Relaxed surfaces of Ba6HfMnMo2Zn2O18 (I4/mmm)

Miller indices refer to the conventional cell with roughly a = 5.7 Å, c = 24.5 Å. A slab's termination, or an adsorbate's site, needn't be the most stable one. Unless it was free, the lattice is the bulk crystal's, which may come from another functional.

A (116) slab with OH added as an adsorbate (24 Ba, 1 H, 4 Hf, 4 Mn, 8 Mo, 73 O and 8 Zn atoms, net moment 0.7 μB), relaxed in r2SCAN with the first 36 atoms held:
122
Lattice="8.0645 0 0 0 17.2309 0 0 0 27.3775" pbc="T T F"
O 4.033 9.823 6.583
O 4.034 4.047 6.799
O 4.031 6.825 6.777
O 8.062 1.333 6.887
O 8.062 15.28 7.038
O 4.031 0.924 7.133
O 4.027 12.812 7.171
Mo 4.043 11.116 7.748
Ba 2.032 2.469 7.891
Ba 6.028 2.47 7.897
Mo 4.023 5.433 7.858
O 2.046 11.225 8.007
O 6.012 11.231 8
Hf 8.062 16.994 7.988
O 2.076 5.457 8.114
O 5.991 5.461 8.117
Ba 5.933 8.237 8.119
Ba 2.132 8.252 8.12
Ba 1.977 14.177 8.084
Ba 6.082 14.18 8.082
Zn 0.015 11.234 8.39
O 2.102 16.877 8.353
O 5.96 16.877 8.353
Mn 4.03 17.048 8.421
Zn 8.046 5.323 8.51
O 0.004 7.016 9.446
O 4.03 6.979 9.435
O 8.055 9.619 9.444
O 4.031 10.283 9.415
O 4.03 15.291 9.478
O 0.004 3.785 9.574
O 4.03 4.034 9.554
O 8.057 12.715 9.652
O 4.03 0.961 9.804
O 8.063 1.108 9.757
O 8.062 15.433 9.834
Mo 8.062 8.304 10.908
O 1.904 8.365 10.876
O 6.156 8.356 10.879
O 1.965 2.538 11.038
O 6.095 2.541 11.034
Mn 8.062 2.511 10.979
Hf 4.029 2.647 11.01
Ba 2.074 5.393 10.976
Ba 5.98 5.394 10.979
Ba 2.026 11.191 11
Ba 6.036 11.19 10.999
Ba 1.943 16.977 11.05
Zn 4.026 8.141 11.065
O 1.906 13.969 11.06
O 6.153 13.971 11.062
Mo 8.062 14.077 11.095
Zn 4.031 14.229 11.124
Ba 6.117 16.978 11.05
O 0 6.934 12.212
O 8.06 9.693 12.194
O 8.063 4.002 12.344
O 8.058 1.25 12.418
O 4.026 6.734 12.449
O 4.03 9.852 12.407
O 4.031 12.564 12.391
O 4.027 3.998 12.521
O 8.063 12.656 12.505
O 8.063 15.369 12.495
O 4.032 1.074 12.661
O 4.027 15.546 12.659
O 2.066 5.453 13.84
O 5.992 5.454 13.825
Ba 5.996 8.253 13.842
Zn 8.058 10.985 13.752
Mo 4.026 11.144 13.832
O 2.113 11.238 13.834
O 5.947 11.241 13.841
Zn 8.062 17.081 13.832
Ba 1.933 2.601 13.878
Ba 6.117 2.601 13.885
Hf 8.06 5.38 13.88
Mn 4.031 5.496 13.881
Ba 2.049 8.253 13.861
Ba 2.024 14.031 13.904
Ba 6.045 14.026 13.903
O 2.12 16.881 13.985
Mo 4.029 16.926 13.959
O 5.935 16.862 13.992
O 4.036 6.884 15.104
O 8.047 6.986 15.147
O 4.034 9.792 15.084
O 4.018 12.525 15.223
O 8.058 3.944 15.297
O 4.047 4.219 15.306
O 0.004 9.811 15.325
O 4.039 0.987 15.417
O 8.059 1.021 15.446
O 0 14.969 15.429
O 4.005 15.615 15.414
Zn 4.009 2.67 16.356
O 1.946 8.305 16.515
O 6.127 8.299 16.503
Zn 4.077 14.006 16.491
Mn 8.015 8.281 16.568
O 1.962 2.551 16.746
O 6.102 2.556 16.754
Ba 1.911 17.03 16.758
Ba 6.157 16.987 16.76
Ba 2.02 5.489 16.866
Ba 6.045 5.503 16.867
Hf 4.006 8.217 16.896
Ba 1.99 10.995 16.937
Ba 6.039 11.022 16.913
O 1.984 14.043 16.88
O 6.066 14.065 16.852
Mo 8.047 2.584 17.003
Mo 0.039 14.174 17.115
O 0.033 7.057 17.749
O 8.042 12.512 17.726
O 4.029 9.899 17.893
O 8.064 3.992 18.034
O 4.035 6.621 17.96
O 8.029 9.586 17.97
O 8.063 1.21 18.103
O 0.003 15.488 18.26
H 8.032 9.045 18.767

A (116) slab with O added as an adsorbate (24 Ba, 4 Hf, 4 Mn, 8 Mo, 73 O and 8 Zn atoms), relaxed in r2SCAN with the first 36 atoms held:
121
Lattice="8.0645 0 0 0 17.2309 0 0 0 27.3775" pbc="T T F"
O 4.033 9.823 6.583
O 4.034 4.047 6.799
O 4.031 6.825 6.777
O 8.062 1.333 6.887
O 8.062 15.28 7.038
O 4.031 0.924 7.133
O 4.027 12.812 7.171
Mo 4.043 11.116 7.748
Ba 2.032 2.469 7.891
Ba 6.028 2.47 7.897
Mo 4.023 5.433 7.858
O 2.046 11.225 8.007
O 6.012 11.231 8
Hf 8.062 16.994 7.988
O 2.076 5.457 8.114
O 5.991 5.461 8.117
Ba 5.933 8.237 8.119
Ba 2.132 8.252 8.12
Ba 1.977 14.177 8.084
Ba 6.082 14.18 8.082
Zn 0.015 11.234 8.39
O 2.102 16.877 8.353
O 5.96 16.877 8.353
Mn 4.03 17.048 8.421
Zn 8.046 5.323 8.51
O 0.004 7.016 9.446
O 4.03 6.979 9.435
O 8.055 9.619 9.444
O 4.031 10.283 9.415
O 4.03 15.291 9.478
O 0.004 3.785 9.574
O 4.03 4.034 9.554
O 8.057 12.715 9.652
O 4.03 0.961 9.804
O 8.063 1.108 9.757
O 8.062 15.433 9.834
Mo 8.063 8.306 10.904
O 1.903 8.363 10.872
O 6.157 8.355 10.874
O 1.966 2.537 11.039
O 6.095 2.539 11.036
Mn 8.063 2.509 10.976
Hf 4.03 2.642 11.004
Ba 2.075 5.389 10.97
Ba 5.98 5.39 10.975
Ba 2.029 11.199 10.993
Ba 6.035 11.197 10.992
Ba 1.948 16.976 11.043
Ba 6.113 16.976 11.043
Zn 4.03 8.145 11.054
O 1.903 13.972 11.065
O 6.155 13.974 11.068
Mo 8.061 14.083 11.095
Zn 4.03 14.233 11.12
O -0.001 6.942 12.226
O 8.062 9.694 12.191
O 8.062 4 12.338
O 8.062 1.252 12.422
O 4.029 6.725 12.432
O 4.031 9.846 12.396
O 4.03 12.571 12.387
O 4.03 3.986 12.531
O 8.063 12.661 12.507
O 8.063 15.373 12.501
O 4.031 1.064 12.672
O 4.029 15.541 12.676
Zn 8.063 11.017 13.726
O 2.067 5.452 13.827
O 5.994 5.453 13.826
Ba 2.069 8.254 13.814
Ba 5.992 8.254 13.814
Mo 4.031 11.147 13.824
O 2.12 11.244 13.815
O 5.941 11.244 13.813
Zn 8.062 17.087 13.829
Ba 1.94 2.595 13.881
Ba 6.119 2.596 13.882
Hf 8.063 5.366 13.868
Mn 4.03 5.494 13.874
Ba 2.018 14.025 13.908
Ba 6.041 14.025 13.909
O 2.124 16.866 14.007
Mo 4.03 16.922 13.97
O 5.937 16.866 14.006
O 4.03 6.897 15.07
O 4.031 9.789 15.065
O 8.063 6.92 15.22
O 4.032 12.507 15.236
O 8.063 3.929 15.28
O 4.031 4.256 15.339
O 8.062 9.907 15.325
O 4.031 0.989 15.432
O 8.063 14.923 15.448
O 4.032 15.61 15.44
O 8.062 1.011 15.456
Zn 4.025 2.684 16.352
O 1.949 8.325 16.443
O 6.112 8.325 16.444
Mn 8.063 8.365 16.443
Zn 4.023 13.988 16.5
O 1.952 2.569 16.747
O 6.11 2.57 16.747
Hf 4.03 8.233 16.849
Ba 1.897 17.008 16.769
Ba 6.162 17.011 16.768
Ba 2.009 5.55 16.86
Ba 6.05 5.549 16.859
O 1.982 14.008 16.883
O 6.079 14.007 16.885
Mo 8.062 2.609 17.002
Ba 2.003 10.981 16.954
Ba 6.058 10.979 16.956
Mo 8.058 14.13 17.132
O 8.064 12.456 17.759
O 4.03 6.63 17.91
O 4.03 9.902 17.875
O 8.063 4.052 18.002
O 8.063 1.243 18.112
O 8.063 7.651 18.156
O 8.062 9.083 18.152
O 8.062 15.457 18.265

A (116) slab with O added as an adsorbate (24 Ba, 4 Hf, 4 Mn, 8 Mo, 73 O and 8 Zn atoms, net moment 1.4 μB), relaxed in r2SCAN with the first 36 atoms held:
121
Lattice="8.0645 0 0 0 17.2309 0 0 0 27.3775" pbc="T T F"
O 4.033 9.823 6.583
O 4.034 4.047 6.799
O 4.031 6.825 6.777
O 8.062 1.333 6.887
O 8.062 15.28 7.038
O 4.031 0.924 7.133
O 4.027 12.812 7.171
Mo 4.043 11.116 7.748
Ba 2.032 2.469 7.891
Ba 6.028 2.47 7.897
Mo 4.023 5.433 7.858
O 2.046 11.225 8.007
O 6.012 11.231 8
Hf 8.062 16.994 7.988
O 2.076 5.457 8.114
O 5.991 5.461 8.117
Ba 5.933 8.237 8.119
Ba 2.132 8.252 8.12
Ba 1.977 14.177 8.084
Ba 6.082 14.18 8.082
Zn 0.015 11.234 8.39
O 2.102 16.877 8.353
O 5.96 16.877 8.353
Mn 4.03 17.048 8.421
Zn 8.046 5.323 8.51
O 0.004 7.016 9.446
O 4.03 6.979 9.435
O 8.055 9.619 9.444
O 4.031 10.283 9.415
O 4.03 15.291 9.478
O 0.004 3.785 9.574
O 4.03 4.034 9.554
O 8.057 12.715 9.652
O 4.03 0.961 9.804
O 8.063 1.108 9.757
O 8.062 15.433 9.834
O 6.156 8.345 10.883
Mo 8.063 8.304 10.916
O 1.905 8.352 10.881
O 1.967 2.537 11.036
O 6.095 2.539 11.033
Mn 8.063 2.512 10.982
Hf 4.03 2.658 11.018
Ba 2.07 5.404 10.987
Ba 5.986 5.405 10.992
Ba 2.031 11.185 10.989
Ba 6.033 11.183 10.987
O 1.906 13.977 11.045
O 6.153 13.978 11.048
Zn 4.03 8.134 11.087
Mo 8.061 14.074 11.093
Zn 4.03 14.209 11.127
Ba 1.941 16.974 11.058
Ba 6.119 16.974 11.058
O 8.064 6.94 12.232
O 8.063 9.71 12.163
O 8.062 4.002 12.35
O 8.063 1.246 12.415
O 4.031 9.829 12.399
O 4.03 12.562 12.356
O 4.031 3.999 12.523
O 4.029 6.725 12.469
O 8.063 12.662 12.496
O 8.062 15.369 12.494
O 4.03 15.546 12.645
O 4.03 1.069 12.66
Zn 8.062 11.019 13.72
O 2.069 5.448 13.847
O 5.992 5.448 13.848
Mo 4.031 11.117 13.814
O 2.135 11.251 13.797
O 5.927 11.25 13.794
Zn 8.062 17.069 13.828
Ba 1.937 2.596 13.885
Ba 6.126 2.596 13.883
Hf 8.063 5.383 13.904
Mn 4.03 5.495 13.891
Ba 2.013 8.261 13.909
Ba 6.048 8.261 13.909
Ba 2.025 14.015 13.898
Ba 6.031 14.017 13.899
O 2.124 16.859 13.985
Mo 4.03 16.916 13.956
O 5.937 16.863 13.983
O 4.03 6.873 15.135
O 4.031 9.773 15.084
O 8.063 6.966 15.191
O 8.063 9.856 15.221
O 4.035 12.502 15.215
O 8.063 3.926 15.302
O 4.028 4.187 15.301
O 4.027 0.962 15.417
O 8.063 0.999 15.443
O 8.061 14.946 15.424
O 4.037 15.59 15.401
Zn 4.036 2.639 16.36
Zn 4.01 13.974 16.482
O 1.919 8.23 16.591
O 6.142 8.231 16.591
O 6.098 2.518 16.749
O 1.96 2.52 16.751
Mn 8.063 8.206 16.8
Ba 1.903 16.964 16.757
Ba 6.153 16.98 16.756
Ba 2.036 5.443 16.87
Ba 6.026 5.442 16.869
Hf 4.031 8.173 16.934
Ba 1.998 10.976 16.865
Ba 6.065 10.974 16.868
O 1.986 14.026 16.85
O 6.076 14.018 16.859
Mo 0.002 2.547 17.003
Mo 8.047 14.137 17.106
O 0.003 12.469 17.709
O 8.063 6.908 17.778
O 8.063 9.516 17.787
O 4.032 9.882 17.875
O 8.061 3.953 18.034
O 4.031 6.579 17.994
O 8.062 1.172 18.102
O 8.059 15.448 18.255

A (116) slab with O added as an adsorbate (24 Ba, 4 Hf, 4 Mn, 8 Mo, 73 O and 8 Zn atoms, net moment 1.3 μB), relaxed in r2SCAN with the first 36 atoms held:
121
Lattice="8.0645 0 0 0 17.2309 0 0 0 27.3775" pbc="T T F"
O 4.033 9.823 6.583
O 4.034 4.047 6.799
O 4.031 6.825 6.777
O 8.062 1.333 6.887
O 8.062 15.28 7.038
O 4.031 0.924 7.133
O 4.027 12.812 7.171
Mo 4.043 11.116 7.748
Ba 2.032 2.469 7.891
Ba 6.028 2.47 7.897
Mo 4.023 5.433 7.858
O 2.046 11.225 8.007
O 6.012 11.231 8
Hf 8.062 16.994 7.988
O 2.076 5.457 8.114
O 5.991 5.461 8.117
Ba 5.933 8.237 8.119
Ba 2.132 8.252 8.12
Ba 1.977 14.177 8.084
Ba 6.082 14.18 8.082
Zn 0.015 11.234 8.39
O 2.102 16.877 8.353
O 5.96 16.877 8.353
Mn 4.03 17.048 8.421
Zn 8.046 5.323 8.51
O 0.004 7.016 9.446
O 4.03 6.979 9.435
O 8.055 9.619 9.444
O 4.031 10.283 9.415
O 4.03 15.291 9.478
O 0.004 3.785 9.574
O 4.03 4.034 9.554
O 8.057 12.715 9.652
O 4.03 0.961 9.804
O 8.063 1.108 9.757
O 8.062 15.433 9.834
Mo 8.063 8.302 10.913
O 1.906 8.361 10.88
O 6.155 8.355 10.882
O 1.968 2.539 11.037
O 6.094 2.54 11.034
Mn 8.063 2.518 10.986
Hf 4.03 2.659 11.02
Ba 2.071 5.4 10.985
Ba 5.984 5.402 10.989
Ba 2.026 11.185 10.996
Ba 6.038 11.184 10.995
Zn 4.03 8.134 11.081
O 1.908 13.973 11.05
O 6.151 13.975 11.054
Mo 8.061 14.075 11.095
Zn 4.03 14.22 11.132
Ba 1.938 16.981 11.06
Ba 6.122 16.982 11.06
O 8.063 6.932 12.211
O 8.063 9.702 12.179
O 8.062 3.993 12.337
O 8.063 1.246 12.418
O 4.031 9.852 12.409
O 4.03 12.567 12.383
O 4.03 4.004 12.52
O 4.029 6.735 12.464
O 8.063 12.659 12.499
O 8.062 15.368 12.492
O 4.03 15.552 12.648
O 4.03 1.076 12.657
Zn 8.062 10.992 13.74
O 2.072 5.448 13.835
O 5.988 5.448 13.836
Mo 4.031 11.134 13.824
O 5.943 11.25 13.83
O 2.119 11.25 13.833
Zn 8.062 17.081 13.837
Ba 1.937 2.606 13.887
Ba 6.126 2.606 13.885
Hf 8.063 5.391 13.901
Mn 4.03 5.5 13.887
Ba 2.023 8.256 13.901
Ba 6.038 8.255 13.902
Ba 2.023 14.029 13.902
Ba 6.033 14.03 13.903
O 2.124 16.867 13.986
Mo 4.03 16.928 13.96
O 5.937 16.871 13.984
O 4.03 6.886 15.134
O 8.063 6.965 15.138
O 4.031 9.793 15.09
O 4.034 12.522 15.224
O 8.062 3.928 15.301
O 4.028 4.207 15.299
O 8.063 9.777 15.251
O 4.027 0.984 15.413
O 8.063 1.01 15.449
O 8.061 14.966 15.422
O 4.037 15.611 15.407
Zn 4.036 2.666 16.363
Zn 4.014 14.002 16.489
O 1.929 8.309 16.579
O 6.132 8.31 16.58
O 1.962 2.548 16.754
O 6.096 2.546 16.752
Mn 0 8.338 16.767
Ba 1.902 17 16.765
Ba 6.154 17.015 16.764
Ba 2.031 5.493 16.859
Ba 6.031 5.492 16.859
Hf 4.031 8.217 16.933
Ba 2.013 11.018 16.881
Ba 6.049 11.015 16.884
O 6.074 14.044 16.862
O 1.987 14.051 16.854
Mo 0.002 2.586 17.004
Mo 8.048 14.164 17.104
O 8.063 6.982 17.683
O 0.002 12.491 17.696
O -0.001 9.582 17.829
O 4.031 9.922 17.891
O 8.061 3.99 18.036
O 4.031 6.619 17.985
O 8.062 1.207 18.101
O 8.059 15.473 18.256

A (116) slab with O2H added as an adsorbate (24 Ba, 1 H, 4 Hf, 4 Mn, 8 Mo, 74 O and 8 Zn atoms, net moment 1 μB), relaxed in r2SCAN with the first 36 atoms held:
123
Lattice="8.0645 0 0 0 17.2309 0 0 0 27.3775" pbc="T T F"
O 4.033 9.823 6.583
O 4.034 4.047 6.799
O 4.031 6.825 6.777
O 8.062 1.333 6.887
O 8.062 15.28 7.038
O 4.031 0.924 7.133
O 4.027 12.812 7.171
Mo 4.043 11.116 7.748
Ba 2.032 2.469 7.891
Ba 6.028 2.47 7.897
Mo 4.023 5.433 7.858
O 2.046 11.225 8.007
O 6.012 11.231 8
Hf 8.062 16.994 7.988
O 2.076 5.457 8.114
O 5.991 5.461 8.117
Ba 5.933 8.237 8.119
Ba 2.132 8.252 8.12
Ba 1.977 14.177 8.084
Ba 6.082 14.18 8.082
Zn 0.015 11.234 8.39
O 2.102 16.877 8.353
O 5.96 16.877 8.353
Mn 4.03 17.048 8.421
Zn 8.046 5.323 8.51
O 0.004 7.016 9.446
O 4.03 6.979 9.435
O 8.055 9.619 9.444
O 4.031 10.283 9.415
O 4.03 15.291 9.478
O 0.004 3.785 9.574
O 4.03 4.034 9.554
O 8.057 12.715 9.652
O 4.03 0.961 9.804
O 8.063 1.108 9.757
O 8.062 15.433 9.834
Mo 8.063 8.299 10.91
O 1.904 8.364 10.878
O 6.157 8.357 10.88
O 1.965 2.539 11.038
O 6.096 2.541 11.035
Mn 8.063 2.507 10.976
Hf 4.03 2.643 11.004
Ba 2.075 5.387 10.977
Ba 5.98 5.388 10.981
Ba 2.02 11.191 10.991
Ba 6.045 11.189 10.99
Ba 1.947 16.978 11.041
Ba 6.113 16.978 11.041
Zn 4.03 8.133 11.061
O 1.904 13.963 11.063
O 6.154 13.965 11.066
Mo 8.061 14.079 11.093
Zn 4.03 14.234 11.115
O 8.063 6.934 12.218
O 8.063 9.687 12.203
O 8.062 4.004 12.349
O 8.062 1.251 12.415
O 4.031 9.851 12.397
O 4.03 12.56 12.391
O 4.031 4.001 12.517
O 4.03 6.739 12.457
O 8.062 12.653 12.507
O 8.061 15.368 12.495
O 4.03 1.072 12.661
O 4.03 15.54 12.659
Zn 8.063 10.984 13.748
O 2.066 5.453 13.834
O 5.994 5.452 13.836
Mo 4.031 11.141 13.81
O 2.115 11.241 13.839
O 5.948 11.239 13.837
Zn 8.062 17.082 13.824
Ba 1.943 2.597 13.885
Ba 6.121 2.596 13.882
Hf 8.063 5.366 13.883
Mn 4.029 5.487 13.885
Ba 2.068 8.242 13.856
Ba 5.993 8.242 13.854
Ba 2.018 14.032 13.896
Ba 6.038 14.034 13.897
O 2.123 16.863 13.985
Mo 4.029 16.926 13.955
O 5.936 16.87 13.985
O 4.031 6.876 15.115
O 4.031 9.788 15.068
O 8.064 6.979 15.167
O 4.035 12.513 15.233
O 8.063 3.938 15.301
O 4.025 4.199 15.289
O 4.023 0.978 15.416
O 8.063 1.012 15.439
O 0 9.848 15.362
O 8.061 14.967 15.428
O 4.036 15.611 15.413
Zn 4.04 2.661 16.358
O 1.938 8.325 16.527
O 6.124 8.327 16.526
Mn 8.061 8.302 16.511
Zn 4.011 14.008 16.485
O 6.095 2.537 16.746
O 1.959 2.542 16.752
Ba 1.903 16.99 16.757
Ba 6.151 17.006 16.757
Ba 2.026 5.49 16.892
Ba 6.028 5.486 16.88
Hf 4.029 8.227 16.901
Ba 2.051 11.057 16.863
Ba 6.011 11.053 16.858
O 1.988 14.041 16.856
O 6.073 14.037 16.863
Mo 0.003 2.569 17.003
Mo 8.046 14.156 17.104
O 0 12.473 17.673
O 8.059 6.95 17.824
O 4.033 9.932 17.869
O 8.056 3.963 18.046
O 4.031 6.634 17.971
O 0.002 9.571 18.022
O 8.061 1.187 18.095
O 8.059 15.454 18.266
H 7.999 7.429 18.673
O 7.95 9.159 19.247

A (116) slab with O2H added as an adsorbate (24 Ba, 1 H, 4 Hf, 4 Mn, 8 Mo, 74 O and 8 Zn atoms, net moment 0.7 μB), relaxed in r2SCAN with the first 36 atoms held:
123
Lattice="8.0645 0 0 0 17.2309 0 0 0 27.3775" pbc="T T F"
O 4.033 9.823 6.583
O 4.034 4.047 6.799
O 4.031 6.825 6.777
O 8.062 1.333 6.887
O 8.062 15.28 7.038
O 4.031 0.924 7.133
O 4.027 12.812 7.171
Mo 4.043 11.116 7.748
Ba 2.032 2.469 7.891
Ba 6.028 2.47 7.897
Mo 4.023 5.433 7.858
O 2.046 11.225 8.007
O 6.012 11.231 8
Hf 8.062 16.994 7.988
O 2.076 5.457 8.114
O 5.991 5.461 8.117
Ba 5.933 8.237 8.119
Ba 2.132 8.252 8.12
Ba 1.977 14.177 8.084
Ba 6.082 14.18 8.082
Zn 0.015 11.234 8.39
O 2.102 16.877 8.353
O 5.96 16.877 8.353
Mn 4.03 17.048 8.421
Zn 8.046 5.323 8.51
O 0.004 7.016 9.446
O 4.03 6.979 9.435
O 8.055 9.619 9.444
O 4.031 10.283 9.415
O 4.03 15.291 9.478
O 0.004 3.785 9.574
O 4.03 4.034 9.554
O 8.057 12.715 9.652
O 4.03 0.961 9.804
O 8.063 1.108 9.757
O 8.062 15.433 9.834
Mo 8.062 8.306 10.908
O 1.905 8.363 10.877
O 6.156 8.359 10.878
Mn 0 2.511 10.979
O 1.966 2.539 11.037
O 6.096 2.539 11.034
Hf 4.03 2.648 11.01
Ba 2.075 5.394 10.973
Ba 5.98 5.396 10.981
Ba 2.03 11.194 11.005
Ba 6.037 11.191 10.997
Zn 4.035 8.144 11.064
O 1.905 13.97 11.059
O 6.152 13.972 11.063
Mo 8.061 14.077 11.096
Zn 4.03 14.228 11.125
Ba 1.944 16.977 11.051
Ba 6.117 16.978 11.051
O 8.061 6.936 12.215
O 8.064 9.695 12.191
O 8.061 4.001 12.342
O 0.001 1.25 12.418
O 4.032 6.734 12.447
O 4.03 9.854 12.409
O 4.027 12.567 12.395
O 4.033 3.998 12.52
O 8.06 12.657 12.505
O 8.061 15.369 12.496
O 4.028 1.073 12.661
O 4.033 15.548 12.659
O 2.067 5.455 13.82
O 5.993 5.453 13.84
Ba 2.068 8.254 13.828
Zn 0.007 10.988 13.751
Mo 4.044 11.145 13.838
O 2.111 11.246 13.847
O 5.947 11.234 13.827
Zn 8.063 17.084 13.833
Ba 1.945 2.602 13.886
Ba 6.126 2.6 13.877
Hf 0 5.376 13.876
Mn 4.025 5.497 13.879
Ba 6.012 8.259 13.867
Ba 2.015 14.026 13.904
Ba 6.036 14.029 13.906
O 2.125 16.86 13.996
Mo 4.032 16.926 13.96
O 5.941 16.884 13.985
O 4.024 6.888 15.1
O 4.018 9.793 15.084
O 0.013 6.968 15.162
O 4.049 12.526 15.228
O 0.003 3.94 15.292
O 4.003 4.221 15.304
O 8.058 9.793 15.307
O 0.001 1.021 15.449
O 4.018 0.989 15.417
O 8.056 14.959 15.434
O 4.066 15.616 15.414
Zn 4.049 2.673 16.356
Mn 0.066 8.282 16.545
O 1.922 8.289 16.486
O 6.104 8.338 16.52
Zn 3.978 14.01 16.495
O 6.094 2.551 16.742
O 1.955 2.56 16.757
O 2.003 14.075 16.848
Ba 1.902 16.98 16.764
Ba 6.145 17.041 16.763
Ba 1.998 5.509 16.882
Ba 6.029 5.485 16.853
Hf 4.053 8.22 16.891
Ba 2.048 11.067 16.886
O 6.075 14.038 16.904
Mo 0.014 2.585 17.001
Ba 6.074 10.978 17.072
Mo 8.005 14.178 17.124
O 0.041 12.522 17.743
O 7.949 7.101 17.775
O 0.099 9.619 17.915
O 3.985 9.896 17.889
O 8.052 3.998 18.028
O 4.019 6.621 17.951
O 8.058 1.215 18.105
O 8.058 15.499 18.26
H 7.46 8.318 19.041
O 7.419 9.301 19.095

A (116) slab (24 Ba, 4 Hf, 4 Mn, 8 Mo, 72 O and 8 Zn atoms), relaxed in r2SCAN with the first 36 atoms held:
120
Lattice="8.0645 0 0 0 17.2309 0 0 0 27.3775" pbc="T T F"
O 4.033 9.823 6.583
O 4.034 4.047 6.799
O 4.031 6.825 6.777
O 8.062 1.333 6.887
O 8.062 15.28 7.038
O 4.031 0.924 7.133
O 4.027 12.812 7.171
Mo 4.043 11.116 7.748
Ba 2.032 2.469 7.891
Ba 6.028 2.47 7.897
Mo 4.023 5.433 7.858
O 2.046 11.225 8.007
O 6.012 11.231 8
Hf 8.062 16.994 7.988
O 2.076 5.457 8.114
O 5.991 5.461 8.117
Ba 5.933 8.237 8.119
Ba 2.132 8.252 8.12
Ba 1.977 14.177 8.084
Ba 6.082 14.18 8.082
Zn 0.015 11.234 8.39
O 2.102 16.877 8.353
O 5.96 16.877 8.353
Mn 4.03 17.048 8.421
Zn 8.046 5.323 8.51
O 0.004 7.016 9.446
O 4.03 6.979 9.435
O 8.055 9.619 9.444
O 4.031 10.283 9.415
O 4.03 15.291 9.478
O 0.004 3.785 9.574
O 4.03 4.034 9.554
O 8.057 12.715 9.652
O 4.03 0.961 9.804
O 8.063 1.108 9.757
O 8.062 15.433 9.834
Mo 8.063 8.297 10.912
O 1.904 8.364 10.877
O 6.156 8.357 10.879
O 1.965 2.537 11.041
O 6.096 2.538 11.038
Mn 8.063 2.503 10.975
Hf 4.03 2.644 11.005
Ba 2.079 5.389 10.975
Ba 5.976 5.39 10.979
Ba 2.014 11.191 10.983
Ba 6.05 11.19 10.98
Ba 1.948 16.975 11.041
Ba 6.112 16.976 11.041
Zn 4.031 8.134 11.055
O 1.904 13.969 11.064
O 6.155 13.971 11.067
Mo 8.062 14.079 11.095
Zn 4.03 14.234 11.114
O 8.063 6.923 12.205
O 8.062 9.683 12.207
O 8.063 1.25 12.416
O 8.062 3.995 12.352
O 4.031 9.85 12.377
O 4.03 12.565 12.373
O 4.03 3.996 12.523
O 4.029 6.74 12.458
O 8.062 12.655 12.505
O 8.063 15.371 12.501
O 4.029 1.066 12.671
O 4.03 15.538 12.67
O 2.062 5.452 13.835
O 5.997 5.452 13.836
Ba 2.08 8.245 13.834
Ba 5.98 8.244 13.835
Zn 8.06 10.987 13.763
Mo 4.031 11.141 13.784
O 2.125 11.251 13.814
O 5.937 11.25 13.812
Zn 8.064 17.087 13.819
Ba 1.949 2.6 13.896
Ba 6.114 2.599 13.893
Hf 8.063 5.345 13.867
Mn 4.029 5.487 13.899
Ba 2.016 14.03 13.897
Ba 6.042 14.031 13.895
O 2.124 16.857 14.001
Mo 4.03 16.923 13.964
O 5.936 16.864 13.998
O 4.032 9.788 15.045
O 4.03 6.883 15.118
O 8.061 7.025 15.076
O 4.033 12.506 15.227
O 8.061 3.95 15.317
O 4.026 4.207 15.3
O 0 1.009 15.438
O 4.025 0.977 15.429
O 8.062 9.93 15.4
O 4.038 15.603 15.433
O 8.058 14.932 15.458
Zn 4.041 2.669 16.364
Mn 8.063 8.175 16.455
O 1.928 8.344 16.522
O 6.133 8.346 16.523
Zn 4.032 13.988 16.488
O 1.954 2.539 16.758
O 6.102 2.533 16.756
Ba 2.05 11.042 16.794
Ba 6.012 11.043 16.799
Ba 1.896 16.977 16.757
Ba 6.162 16.987 16.754
Hf 4.031 8.23 16.888
O 1.98 14.002 16.868
O 6.078 13.989 16.878
Mo 0.003 2.566 17.011
Ba 1.998 5.525 16.981
Ba 6.065 5.525 16.977
Mo 8.058 14.108 17.128
O 8.063 7.073 17.749
O 0.002 12.414 17.709
O 4.031 9.942 17.839
O 4.031 6.659 17.989
O 8.063 1.174 18.094
O 8.059 3.953 18.068
O 8.06 15.407 18.287
